Relaxed point defects in CaBi2O6 (Pnma)

Each is one defect in a periodic cell, named by the atoms that it adds and removes. Nearby atoms may have rearranged, and its site needn't be the most stable one. Unless it was free, the lattice is the bulk crystal's, which may come from another functional.

One interstitial Cu atom (Bi16Ca8CuO48, net moment 1 μB), relaxed in r2SCAN with the lattice free:
73
Lattice="-11.7355 0 -5.4935 -11.7611 7.8326 0.0531 23.5221 0 -0.1062" pbc="T T T"
Bi 1.661 3.949 -5.32
O -13.294 5.866 -5.262
Ca -6.39 5.866 -5.285
Bi -10.044 3.932 -5.246
Ca -18.267 5.866 -5.213
Bi -21.861 7.783 -5.214
Bi -10.044 7.801 -5.246
O -1.725 5.866 -5.006
O -3.385 0.013 -4.909
O 8.375 0.693 -4.907
O -3.386 3.207 -4.854
O -15.146 3.887 -4.856
Cu -15.105 5.866 -4.852
O -10.385 5.866 -4.523
O 1.386 5.866 -4.535
O -0.182 0.329 -4.261
O 11.545 0.327 -4.297
O -11.943 3.571 -4.208
O -0.216 3.573 -4.244
O 5.67 0.329 -4.117
O 5.648 3.547 -4.091
O -6.091 3.571 -4.064
O -6.113 0.353 -4.037
O -4.483 5.866 -3.859
O -16.451 5.866 -3.576
O 14.181 0.546 -3.5
O 2.451 0.508 -3.41
O -9.31 3.392 -3.357
O 2.42 3.354 -3.447
O -7.569 5.866 -3.228
O 4.156 5.866 -3.242
Bi -4.219 3.961 -3.04
Ca -12.182 5.866 -2.987
Ca -0.449 5.866 -3.006
Bi -4.219 7.771 -3.04
Bi -4.288 0.05 -2.883
Bi 7.473 3.85 -2.936
Bi 15.964 0.035 -2.582
Ca 0.566 1.922 -2.583
Ca 12.327 1.978 -2.636
Bi 4.264 0.01 -2.525
Bi -7.497 3.89 -2.472
Bi 4.202 3.865 -2.529
O 7.598 1.885 -2.253
O -4.163 2.014 -2.2
O -2.394 4.444 -2.174
O -2.394 7.288 -2.174
O 9.298 4.483 -2.147
O -14.224 7.249 -2.041
O 4.513 1.938 -1.767
O 16.274 1.962 -1.82
O 0.319 4.187 -1.388
O 6.077 4.201 -1.411
O -5.622 4.272 -1.421
O 11.987 4.272 -1.394
O -5.622 7.46 -1.421
O 0.319 7.545 -1.388
O 6.077 7.531 -1.411
O -11.535 7.46 -1.287
O 10.405 2.038 -1.187
O -1.356 1.862 -1.134
O 15.226 4.438 -0.701
O 3.48 4.439 -0.642
O -8.296 7.294 -0.594
O 3.48 7.294 -0.642
O 1.7 1.94 -0.493
O 13.461 1.96 -0.547
Bi 10.245 0.146 -0.433
Bi -1.516 3.754 -0.38
Ca 18.052 1.978 -0.298
Bi 10.109 3.911 -0.295
Bi 10.109 7.821 -0.295
Ca 6.291 1.922 -0.245
